Relaxed crystal structures

KNaEuNbO5 (P4/nmm), relaxed in r2SCAN:
{"group": "P4/nmm", "origin": 2, "cell": {"a": 5.674, "c": 8.214}, "sites": [["K", "2a", 0.75, 0.25, 0], ["Na", "2c", 0.25, 0.25, 0.2416], ["Eu", "2b", 0.75, 0.25, 0.5], ["Nb", "2c", 0.25, 0.25, 0.7412], ["O", "2c", 0.25, 0.25, 0.9655], ["O", "8j", 0.0182, 0.0182, 0.6694]]}

Ho3CoO6 (Cmc21), relaxed in r2SCAN:
{"group": "Cmc2_1", "cell": {"a": 8.785, "b": 10.987, "c": 5.378}, "sites": [["Ho", "4a", 0, 0.1021, 0], ["Ho", "8b", 0.1965, 0.3918, 0.0522], ["Co", "4a", 0, 0.3147, 0.5791], ["O", "4a", 0, 0.283, 0.248], ["O", "4a", 0, 0.4601, 0.7481], ["O", "8b", 0.1574, 0.2364, 0.7677], ["O", "8b", 0.1607, 0.0173, 0.2777]]}

Ho3CoO6 (R-3), relaxed in r2SCAN:
{"group": "R-3", "cell": {"a": 9.244, "c": 10.341}, "sites": [["Ho", "18f", 0.0439, 0.268, 0.1973], ["Co", "3a", 0, 0, 0], ["Co", "3b", 0, 0, 0.5], ["O", "18f", 0.0297, 0.1979, 0.402], ["O", "18f", 0.1842, 0.156, 0.1084]]}
